Relaxed structures from a DFT study of the aqueous equilibrium [Cu(H2O)6]²⁺ + C7H4O3²⁻ ⇌ [Cu(C7H4O3)(H2O)4] + 2 H2O; ligand, in any protonation state: salicylate

They can include metastable forms and fragments. Learned potentials proposed many of the starting structures.

A dissolved species (7 C, 1 Cu, 10 H and 6 O atoms, doublet), relaxed in B3LYP-D4 in a continuum of water:
24
pbc="F F F"
Cu 0.035 0.464 -1.77
O -0.419 1.068 -0.037
C -0.009 0.52 1.093
C -0.609 0.994 2.291
C -0.252 0.493 3.534
C 0.726 -0.511 3.641
C 1.327 -0.983 2.483
C 0.989 -0.496 1.201
C 1.725 -1.073 0.035
O 1.417 -0.719 -1.174
O 2.643 -1.9 0.222
H -1.369 1.774 2.199
H -0.739 0.884 4.432
H 1.01 -0.912 4.616
H 2.091 -1.76 2.545
O -1.626 -1.178 -2.053
O -1.142 1.964 -2.543
O 0.718 0.191 -3.687
H -1.867 -1.534 -1.183
H -2.451 -0.797 -2.395
H -1.601 1.752 -3.373
H -1.837 2.234 -1.92
H 1.204 -0.646 -3.778
H 0.035 0.171 -4.378

A dissolved species (7 C, 1 Cu, 8 H and 5 O atoms, doublet), relaxed in B3LYP-D4 in a continuum of water:
21
pbc="F F F"
Cu -0.26 1.625 -1.264
O -0.189 1.043 0.517
C -0.032 -0.212 0.912
C -0.006 -0.439 2.313
C 0.154 -1.712 2.839
C 0.298 -2.821 1.987
C 0.275 -2.617 0.615
C 0.112 -1.334 0.045
C 0.103 -1.245 -1.445
O -0.044 -0.094 -2.032
O 0.235 -2.273 -2.139
H -0.118 0.428 2.968
H 0.169 -1.847 3.924
H 0.425 -3.826 2.396
H 0.384 -3.464 -0.063
O -0.566 3.512 -0.587
O -0.422 2.378 -3.135
H -0.051 1.787 -3.813
H -0.294 3.625 0.339
H -0.144 4.234 -1.084
H -0.028 3.253 -3.294

A dissolved species (7 C, 1 Cu, 12 H and 7 O atoms, doublet), relaxed in B3LYP-D4 in a continuum of water:
27
pbc="F F F"
Cu 1.002 1.146 0.61
O -0.116 0.616 -0.831
C -0.795 -0.512 -0.906
C -1.583 -0.709 -2.073
C -2.338 -1.856 -2.262
C -2.344 -2.87 -1.288
C -1.582 -2.697 -0.141
C -0.8 -1.541 0.086
C -0.026 -1.483 1.365
O 0.712 -0.457 1.637
O -0.091 -2.434 2.176
H -1.574 0.083 -2.825
H -2.93 -1.967 -3.174
H -2.936 -3.777 -1.429
H -1.574 -3.472 0.627
O 2.232 1.892 2.097
O 1.427 2.892 -0.428
O 3.077 0.236 -0.401
O -0.802 2.308 1.837
H 3.17 1.828 1.853
H -1.631 1.957 1.475
H 0.794 3.006 -1.157
H 3.11 -0.693 -0.126
H -0.83 3.253 1.623
H 2.936 0.194 -1.36
H 1.346 3.696 0.11
H 2.145 1.362 2.906

A dissolved species (7 C, 1 Cu, 12 H and 7 O atoms, doublet), relaxed in B3LYP-D4 in a continuum of water:
27
pbc="F F F"
Cu 1.802 -1.072 -1.743
O -3.379 0.294 0.198
C -2.501 1.023 0.919
C -3 1.857 1.933
C -2.128 2.624 2.699
C -0.743 2.576 2.473
C -0.245 1.751 1.47
C -1.104 0.965 0.679
C -0.556 0.09 -0.392
O -1.363 -0.606 -1.083
O 0.705 0.081 -0.57
H -4.079 1.888 2.102
H -2.531 3.269 3.484
H -0.063 3.18 3.077
H 0.828 1.701 1.279
O 3.408 -0.212 -0.723
O 3.063 -1.903 -2.875
O 0.204 -1.494 -2.96
O 1.413 -2.858 -0.273
H -2.837 -0.222 -0.461
H 3.216 -0.045 0.215
H 4.2 -0.774 -0.734
H 2.602 -2.37 -3.587
H 0.142 -2.442 -3.159
H -0.558 -1.274 -2.347
H 1.346 -2.547 0.644
H 2.157 -3.481 -0.268

A dissolved species with 12 outer waters (7 C, 1 Cu, 36 H and 19 O atoms, doublet), relaxed in B3LYP-D4 in a continuum of water:
63
pbc="F F F"
Cu -0.081 1.279 -0.124
O -1.223 0.868 -1.656
C -1.528 -0.39 -1.965
C -1.792 -0.695 -3.322
C -2.118 -1.984 -3.726
C -2.203 -3.023 -2.786
C -1.967 -2.737 -1.448
C -1.627 -1.441 -1.007
C -1.414 -1.232 0.452
O -0.919 -0.138 0.895
O -1.726 -2.15 1.264
H -1.731 0.115 -4.051
H -2.308 -2.183 -4.784
H -2.455 -4.038 -3.099
H -2.044 -3.53 -0.703
O 1.022 1.832 1.52
O 0.939 2.739 -1.113
O 1.659 -0.204 -1.049
O -1.714 3.01 0.747
H 1.928 1.445 1.433
H -2.308 3.103 -0.033
H 0.62 2.853 -2.044
H 1.634 -1.18 -0.885
H -1.131 3.793 0.762
H 1.68 -0.092 -2.024
H 0.865 3.596 -0.644
H 0.638 1.492 2.383
O 3.331 0.559 0.876
H 4.117 1.065 0.622
H 2.857 0.33 0.03
O -0.079 1.059 3.813
H -0.966 1.476 3.69
H -0.257 0.089 3.792
O 1.541 0.132 -3.831
H 0.895 -0.53 -4.131
H 2.341 -0.047 -4.349
O 0.094 -4.271 1.116
H -0.636 -3.617 1.155
H 0.636 -4.061 1.913
O 3.558 -2.051 1.707
H 4.482 -2.323 1.812
H 3.582 -1.088 1.488
O 1.921 -2.848 -0.441
H 2.572 -2.667 0.273
H 1.215 -3.365 0.013
O -2.513 2.205 3.214
H -2.767 2.983 3.733
H -2.291 2.553 2.314
O -3.213 2.701 -1.543
H -2.533 1.999 -1.699
H -3.085 3.34 -2.26
O -0.092 2.438 -3.585
H -0.674 1.878 -3.016
H 0.577 1.789 -3.884
O 1.603 -3.334 3.276
H 2.285 -2.818 2.795
H 0.889 -2.691 3.494
O 0.652 4.531 0.967
H 0.959 3.713 1.416
H 1.159 5.263 1.347
O -0.596 -1.67 3.685
H -1.075 -1.833 2.826
H -1.186 -1.995 4.381

A dissolved species with 12 outer waters (7 C, 1 Cu, 34 H and 18 O atoms, doublet), relaxed in B3LYP-D4 in a continuum of water:
60
pbc="F F F"
Cu 0.183 1.241 0.101
O -0.528 1.091 1.892
C -0.078 0.294 2.86
C -0.795 0.303 4.082
C -0.43 -0.51 5.146
C 0.673 -1.373 5.035
C 1.389 -1.394 3.847
C 1.046 -0.576 2.748
C 1.888 -0.662 1.53
O 1.666 0.082 0.517
O 2.851 -1.486 1.483
H -1.654 0.972 4.163
H -1.01 -0.475 6.072
H 0.964 -2.016 5.868
H 2.247 -2.058 3.746
O -1.278 -0.398 -0.781
O -1.054 2.774 -0.379
O 1.125 1.604 -1.649
H -2.028 -0.4 -0.151
H -1.666 -0.194 -1.665
H -1.175 2.796 -1.361
H -1.963 2.785 0.015
H 1.564 0.781 -2.018
H 0.487 1.925 -2.333
O -3.54 2.837 0.733
H -3.62 1.875 0.936
H -4.27 3.053 0.135
O -1.078 4.29 -5.147
H -1.107 3.867 -6.02
H -1.86 4.865 -5.13
O -0.608 -2.064 -4.261
H -1.123 -2.822 -4.576
H -0.238 -2.344 -3.392
O -2.119 0.024 -3.379
H -3.052 -0.109 -3.602
H -1.627 -0.737 -3.786
O -3.046 0.225 1.3
H -2.178 0.556 1.642
H -3.421 -0.318 2.009
O 4.506 -3.242 2.839
H 4.321 -4.088 2.405
H 3.877 -2.612 2.423
O 0.346 -2.408 -1.707
H 0.845 -2.935 -1.038
H -0.237 -1.788 -1.213
O 1.915 -3.756 0.12
H 1.432 -4.299 0.761
H 2.281 -3.012 0.646
O 2.272 -0.614 -2.599
H 1.6 -1.285 -2.333
H 3.042 -0.802 -2.011
O 4.33 -1.162 -0.812
H 3.816 -1.296 0.024
H 4.763 -2.012 -0.981
O -1.601 3.515 2.774
H -1.171 2.675 2.496
H -2.379 3.556 2.191
O -0.99 2.489 -3.066
H -1.051 3.115 -3.825
H -1.45 1.657 -3.322
